Relaxed point defects in HfZr4N (C2/c)

Each is one defect in a periodic cell, named by the atoms that it adds and removes. Nearby atoms may have rearranged, and its site needn't be the most stable one. Unless it was free, the lattice is the bulk crystal's, which may come from another functional.

One interstitial Br atom (BrHf12N12Zr48), relaxed in r2SCAN with the lattice free:
73
Lattice="5.631 8.4625 5.9824 -5.6641 8.4845 -5.9828 -14.3671 0.028 -0.0065" pbc="T T T"
Zr -17.34 8.054 -5.031
Hf -6.026 8.927 -4.449
Zr -9.096 8.109 -3.975
Zr -16.274 10.884 -3.945
Zr -4.876 6.143 -3.285
Zr -12.082 8.946 -3.278
Zr -4.88 11.737 -3.136
N -17.19 7.074 -2.991
N -10.055 9.91 -3
N -17.201 12.727 -2.994
Zr -7.953 5.185 -2.718
Zr -15.154 8.007 -2.734
Zr -8.001 10.81 -2.706
Zr -3.796 3.233 -2.051
Zr -10.9 6.097 -2.034
Zr -3.744 8.875 -2.014
Zr -10.975 11.711 -2.023
Hf -13.885 5.329 -1.866
Hf -6.83 2.393 -1.507
Hf -6.822 8.019 -1.507
Hf -14 10.835 -1.501
Hf -6.792 13.66 -1.469
Zr -9.853 3.261 -0.958
Zr -2.699 6.035 -0.969
Zr -9.854 8.914 -0.958
Zr -9.892 14.528 -0.963
Zr -2.691 11.707 -0.928
Zr -12.713 2.223 -0.392
Zr -5.669 5.185 -0.304
Zr -12.804 8.019 -0.307
Zr -5.651 10.789 -0.272
Zr -12.841 13.65 -0.312
Zr -5.659 16.46 -0.327
N -10.733 1.389 -0.01
N -3.686 4.236 -0.012
N -10.741 7.11 -0.001
N -3.606 9.874 0.016
N -10.801 12.715 -0.011
N -3.606 15.551 -0.011
Zr -8.699 0.53 0.276
Zr -8.691 6.193 0.295
Zr -1.559 8.979 0.326
Zr -8.759 11.809 0.297
Zr -1.562 14.632 0.307
Zr -1.802 3.153 0.351
Br -13.91 4.337 0.464
Zr -4.628 2.407 0.948
Zr -11.725 10.901 0.944
Zr -4.509 13.723 0.938
Zr -11.536 5.283 0.967
Zr -4.508 8.044 0.959
Hf -7.593 14.649 1.346
Hf -7.606 3.33 1.497
Hf -7.556 8.951 1.492
Hf -0.421 11.771 1.491
Hf -0.552 6.301 1.71
Zr -3.474 5.245 2.019
Zr -10.621 8.101 2.041
Zr -3.468 10.893 2.037
Zr -10.647 13.728 2.004
Zr -6.424 6.131 2.697
Zr 0.743 8.979 2.701
Zr -6.419 11.792 2.669
N -4.372 7.041 2.993
N 2.796 9.891 2.984
N -4.375 12.73 2.975
Zr -9.522 10.832 3.241
Zr -9.48 5.171 3.299
Zr -2.366 8.041 3.343
Zr -5.274 8.856 3.927
Zr 1.92 6.063 3.953
Hf -8.343 8.01 4.465
Zr 2.951 8.889 5.007
